Relaxed structures: P3221 SiO2(01-11) on P-3m1 SnSe2(0001)

3 cells of SiO2(01-11) on 8 of SnSe2(0001), with [10-1-1] along [5-4-10]; the film is strained by +4.9% and −2.9% in the plane and −1.1% along its normal. The learned potential PET-MAD placed the film on the substrate, for up to three pairs of terminations. DFT then relaxed up to 6 Å on each side of the interface, with the rest of the substrate held and the rest of the film rigid, and the same atoms of each slab alone.

The interface (108 O, 64 Se, 54 Si and 32 Sn atoms), relaxed in r2SCAN+rVV10:
258
Lattice="-1.9172 9.9623 0 -9.5863 -3.3208 0 0 0 56" pbc="T T F"
Se -7.662 -2.209 6.734
Se -9.579 1.112 6.734
Se -5.744 1.112 6.734
Se -1.91 1.112 6.734
Se -7.662 4.433 6.734
Se -3.827 4.433 6.734
Se -5.744 7.754 6.734
Se -1.91 7.754 6.734
Sn -9.578 -3.318 8.302
Sn -7.661 0.003 8.302
Sn -3.827 0.003 8.302
Sn -9.578 3.324 8.302
Sn -5.744 3.324 8.302
Sn -1.909 3.324 8.302
Sn -7.661 6.645 8.302
Sn -3.827 6.645 8.302
Se -9.581 -1.104 9.875
Se -5.747 -1.104 9.875
Se -7.664 2.217 9.875
Se -3.83 2.217 9.875
Se -9.581 5.537 9.875
Se -5.747 5.537 9.875
Se -1.912 5.537 9.875
Se -3.83 8.858 9.875
Se -7.669 -2.214 12.908
Se -9.586 1.107 12.908
Se -5.752 1.107 12.908
Se -1.917 1.107 12.908
Se -7.669 4.428 12.908
Se -3.835 4.428 12.908
Se -5.752 7.748 12.908
Se -1.917 7.748 12.908
Sn -7.669 0 14.484
Sn -3.835 0 14.484
Sn 0 0 14.484
Sn -9.586 3.321 14.484
Sn -5.752 3.321 14.484
Sn -1.917 3.321 14.484
Sn -7.669 6.642 14.484
Sn -3.835 6.642 14.484
Se -9.586 -1.107 16.059
Se -5.752 -1.107 16.059
Se -7.669 2.214 16.059
Se -3.835 2.214 16.059
Se -9.586 5.535 16.059
Se -5.752 5.535 16.059
Se -1.917 5.535 16.059
Se -3.834 8.855 16.059
Se -7.669 -2.214 19.128
Se -9.586 1.107 19.128
Se -5.752 1.107 19.128
Se -1.917 1.107 19.128
Se -7.669 4.428 19.128
Se -3.835 4.428 19.128
Se -5.752 7.748 19.128
Se -1.917 7.748 19.128
Sn -7.669 0 20.704
Sn -3.835 0 20.704
Sn 0 0 20.704
Sn -9.586 3.321 20.704
Sn -5.752 3.321 20.704
Sn -1.917 3.321 20.704
Sn -7.669 6.642 20.704
Sn -3.835 6.642 20.704
Se -9.586 -1.107 22.279
Se -5.752 -1.107 22.279
Se -7.669 2.214 22.279
Se -3.835 2.214 22.279
Se -9.586 5.535 22.279
Se -5.752 5.535 22.279
Se -1.917 5.535 22.279
Se -3.834 8.855 22.279
Se -7.759 -2.086 25.141
Se -7.6 4.579 25.217
Se -5.825 7.701 25.193
Se -2.083 1.253 25.338
Se -2.037 7.637 25.284
Se -9.74 1.231 25.417
Se -5.728 1.347 25.353
Se -3.416 4.211 26.254
Sn -0.156 0.064 26.63
Sn -3.88 -0.069 26.662
Sn -9.489 3.478 26.672
Sn -7.769 0.177 26.751
Sn -7.857 6.804 26.806
Sn -4.035 6.731 26.94
Sn -5.9 3.535 27.026
Se -5.901 -0.938 28.332
Se -9.785 5.662 28.287
Se -3.905 8.959 28.35
Se -9.471 -1.183 28.454
Se -7.792 2.359 28.452
Se -5.996 5.775 28.514
Sn -2.082 3.432 28.802
Se -4.265 2.066 29.134
Se -1.858 6.002 29.143
O -5.909 8.542 30.416
O -8.698 4.374 30.617
O -1.671 3.067 30.751
O -1.649 -0.476 31.439
O -8.69 0.426 31.415
Si -4.671 1.795 31.424
Si -2.111 6.167 31.442
O -6.225 1.317 31.512
O -6.17 4.943 31.455
Si -3.265 -0.808 31.634
O -3.649 5.731 31.663
Si -10.26 0.332 31.826
Si -7.766 4.768 31.777
O -10.62 6.904 31.924
O -1.81 7.645 31.99
O -3.772 0.691 32.136
O -4.37 3.201 32.14
Si -7.318 0.389 32.245
Si -4.803 4.759 32.242
O -1.119 5.171 32.233
Si -2.245 9.17 32.237
O -6.865 -1.176 32.397
O -8.088 6.244 32.532
Si -9.245 7.291 32.635
O -5.267 8.268 33.041
O -0.744 2.711 33.149
O -7.8 3.773 33.114
O -7.542 0.85 33.788
O -4.981 5.103 33.819
O -2.441 9.405 33.851
O -9.637 7.092 34.508
Si -5.608 8.344 34.592
O -5.189 1.549 34.73
Si -1.145 2.804 34.693
Si -8.191 3.876 34.651
O -2.631 5.937 34.719
O -2.702 2.431 34.909
O -9.767 3.545 34.877
O -7.197 7.98 34.863
Si -9.366 -3.126 35.035
Si -4.202 5.764 35.05
Si -6.753 1.388 35.081
O -3.309 -0.184 35.238
O -10.316 0.915 35.3
O -7.849 5.338 35.284
O -9.841 -1.655 35.444
O -4.783 7.225 35.42
Si -3.767 1.348 35.456
O -7.334 2.822 35.528
Si -1.212 5.771 35.458
Si -8.188 6.879 35.465
O -6.973 0.379 36.33
O -4.416 4.807 36.33
O -1.86 9.234 36.33
O -3.952 1.583 37.051
O -1.396 6.011 37.051
O -8.426 7.118 37.051
Si -7.264 0.449 37.92
Si -4.708 4.876 37.92
Si -2.151 9.304 37.92
O -1.685 2.468 38.005
O -8.715 3.575 38.005
O -6.159 8.003 38.005
O -8.827 0.105 38.181
O -6.271 4.532 38.181
O -3.715 8.96 38.181
Si -3.253 2.27 38.331
Si -10.282 3.376 38.331
Si -7.726 7.804 38.331
O -9.36 -2.536 38.492
O -6.804 1.891 38.492
O -4.247 6.319 38.492
Si -9.852 -1.012 38.748
O -6.405 -0.695 38.656
Si -7.296 3.415 38.748
O -3.848 3.732 38.656
O -10.878 4.839 38.656
Si -4.739 7.843 38.748
O -3.504 1.328 39.615
O -10.534 2.435 39.615
O -7.978 6.863 39.615
O -10.07 -0.788 40.336
O -7.514 3.64 40.336
O -4.957 8.067 40.336
Si -3.796 1.398 41.205
Si -1.239 5.826 41.205
Si -8.269 6.933 41.205
O -7.803 0.097 41.29
O -5.247 4.524 41.29
O -2.69 8.952 41.29
O -5.359 1.054 41.466
O -2.803 5.482 41.466
O -9.833 6.589 41.466
Si -9.371 -0.102 41.616
Si -6.814 4.326 41.616
Si -4.258 8.754 41.616
O -5.892 -1.587 41.777
O -3.336 2.841 41.777
O -10.365 3.948 41.777
O -2.936 0.254 41.941
O -9.966 1.361 41.941
O -7.41 5.789 41.941
Si -6.384 -0.063 42.033
Si -3.827 4.365 42.033
Si -10.857 5.472 42.033
O -9.622 -1.043 42.9
O -7.066 3.385 42.9
O -4.51 7.812 42.9
O -6.602 0.161 43.621
O -4.045 4.589 43.621
O -11.075 5.696 43.621
O -4.336 1.149 44.425
O -1.78 5.577 44.425
O -8.81 6.684 44.425
Si -9.971 -0.995 44.47
Si -7.415 3.433 44.47
Si -4.859 7.86 44.47
O -1.89 1.85 44.627
O -8.92 2.957 44.627
O -6.364 7.385 44.627
Si -5.829 0.787 44.871
Si -3.272 5.214 44.871
Si -10.302 6.321 44.871
O -2.544 -0.676 45.074
O -9.574 0.431 45.074
O -7.018 4.858 45.074
Si -2.991 0.881 45.302
Si -10.021 1.988 45.302
Si -7.465 6.416 45.302
O -9.071 -2.146 45.415
O -6.515 2.282 45.415
O -3.959 6.71 45.415
O -5.891 -0.266 46.051
O -3.334 4.161 46.051
O -10.364 5.268 46.051
O -3.299 1.195 46.823
O -10.329 2.302 46.823
O -7.772 6.73 46.823
Si -9.116 -1.732 47.301
Si -6.559 2.696 47.301
Si -4.003 7.124 47.301
O -0.991 2.151 47.37
O -8.02 3.258 47.37
O -5.464 7.685 47.37
O -7.989 -0.645 47.475
O -5.433 3.783 47.475
O -2.877 8.21 47.475
Si -6.421 -0.258 47.606
Si -3.865 4.169 47.606
Si -10.895 5.276 47.606
O -6.271 1.303 48.01
O -3.714 5.731 48.01
O -10.744 6.838 48.01
Si -2.407 1.682 48.172
Si -9.437 2.789 48.172
Si -6.88 7.217 48.172
O -5.622 -1.271 48.513
O -3.066 3.157 48.513
O -10.096 4.264 48.513
O -2.232 0.63 49.271
O -9.262 1.737 49.271
O -6.706 6.165 49.271

The strained slab of P3221 SiO2(01-11) alone (108 O and 54 Si atoms), relaxed in r2SCAN+rVV10:
162
Lattice="-1.9172 9.9623 0 -9.5863 -3.3208 0 0 0 32" pbc="T T F"
O -8.469 5.888 6.889
O -4.239 -1.392 7
O -1.796 3.534 6.992
O -6.96 -1.243 7.739
O -8.705 0.673 7.679
O -6.035 5.044 7.679
O -3.552 9.338 7.656
Si -9.02 7.135 7.854
Si -3.231 -0.866 8.011
Si -10.304 0.456 8.036
O -10.598 6.836 8.02
O -6.137 1.3 8.097
Si -7.554 5.323 8.125
O -3.502 5.715 8.175
Si -7.335 0.201 8.311
Si -2.241 9.27 8.541
Si -4.738 4.763 8.563
O -3.574 0.646 8.733
O -4.399 3.193 8.662
O -1.77 7.703 8.68
Si -4.758 1.658 8.806
O -10.521 1.909 8.913
Si -2.167 6.196 8.89
O -8.01 4.056 9.079
O -7.965 6.63 9.05
O -0.678 2.714 9.343
O -5.055 8.172 9.426
O -7.399 0.221 9.976
O -5.08 5.204 10.103
O -2.502 9.725 10.081
O -5.139 1.463 10.702
Si -8.217 3.93 10.679
O -2.606 5.984 10.754
Si -1.115 2.78 10.862
Si -5.544 8.314 10.926
O -9.656 7.101 10.977
Si -6.804 1.157 11.123
O -2.716 2.441 11.066
O -9.756 3.556 11.074
O -7.348 2.664 11.227
O -7.098 7.953 11.202
Si -9.304 -3.017 11.31
Si -4.232 5.816 11.3
O -3.288 -0.195 11.549
O -10.38 0.908 11.528
O -7.786 5.28 11.469
Si -8.206 6.854 11.642
Si -3.703 1.33 11.667
Si -1.154 5.767 11.67
O -9.876 -1.582 11.776
O -4.648 7.267 11.803
O -6.966 0.38 12.524
O -4.41 4.808 12.524
O -1.853 9.236 12.524
O -3.946 1.585 13.245
O -1.389 6.013 13.245
O -8.419 7.12 13.245
Si -7.258 0.45 14.114
Si -4.701 4.878 14.114
Si -2.145 9.306 14.114
O -1.679 2.47 14.2
O -8.709 3.577 14.2
O -6.152 8.004 14.2
O -8.821 0.106 14.375
O -6.265 4.534 14.375
O -3.708 8.961 14.375
Si -3.246 2.271 14.526
Si -10.276 3.378 14.526
Si -7.72 7.806 14.526
O -9.354 -2.535 14.687
O -6.797 1.893 14.687
O -4.241 6.321 14.687
Si -9.846 -1.011 14.942
O -6.398 -0.694 14.851
Si -7.289 3.417 14.942
O -3.842 3.734 14.851
O -10.872 4.841 14.851
Si -4.733 7.845 14.942
O -3.498 1.33 15.809
O -10.528 2.437 15.809
O -7.971 6.864 15.809
O -10.064 -0.787 16.53
O -7.507 3.641 16.53
O -4.951 8.069 16.53
Si -3.789 1.4 17.399
Si -1.233 5.827 17.399
Si -8.263 6.934 17.399
O -7.797 0.098 17.485
O -5.24 4.526 17.485
O -2.684 8.954 17.485
O -5.353 1.055 17.66
O -2.796 5.483 17.66
O -9.826 6.59 17.66
Si -9.364 -0.1 17.811
Si -6.808 4.327 17.811
Si -4.251 8.755 17.811
O -5.885 -1.585 17.971
O -3.329 2.842 17.971
O -10.359 3.949 17.971
O -2.93 0.256 18.135
O -9.96 1.362 18.135
O -7.404 5.79 18.135
Si -6.377 -0.061 18.227
Si -3.821 4.366 18.227
Si -10.851 5.473 18.227
O -9.616 -1.042 19.094
O -7.06 3.386 19.094
O -4.503 7.814 19.094
O -6.595 0.163 19.815
O -4.039 4.591 19.815
O -11.069 5.697 19.815
O -4.33 1.151 20.619
O -1.774 5.579 20.619
O -8.804 6.685 20.619
Si -9.965 -0.993 20.664
Si -7.409 3.434 20.664
Si -4.852 7.862 20.664
O -1.884 1.852 20.821
O -8.914 2.958 20.821
O -6.357 7.386 20.821
Si -5.822 0.788 21.065
Si -3.266 5.216 21.065
Si -10.296 6.323 21.065
O -2.538 -0.675 21.268
O -9.568 0.432 21.268
O -7.012 4.86 21.268
Si -2.985 0.883 21.496
Si -10.014 1.99 21.496
Si -7.458 6.418 21.496
O -9.065 -2.144 21.609
O -6.508 2.284 21.609
O -3.952 6.711 21.609
O -5.884 -0.265 22.245
O -3.328 4.163 22.245
O -10.358 5.27 22.245
O -3.292 1.197 23.017
O -10.322 2.304 23.017
O -7.766 6.732 23.017
Si -9.109 -1.73 23.495
Si -6.553 2.698 23.495
Si -3.997 7.125 23.495
O -0.984 2.152 23.565
O -8.014 3.259 23.565
O -5.458 7.687 23.565
O -7.983 -0.644 23.669
O -5.427 3.784 23.669
O -2.87 8.212 23.669
Si -6.415 -0.257 23.8
Si -3.858 4.171 23.8
Si -10.888 5.278 23.8
O -6.264 1.305 24.204
O -3.708 5.733 24.204
O -10.738 6.84 24.204
Si -2.4 1.684 24.366
Si -9.43 2.791 24.366
Si -6.874 7.218 24.366
O -5.616 -1.269 24.707
O -3.059 3.158 24.707
O -10.09 4.265 24.707
O -2.226 0.632 25.466
O -9.256 1.739 25.466
O -6.7 6.167 25.466
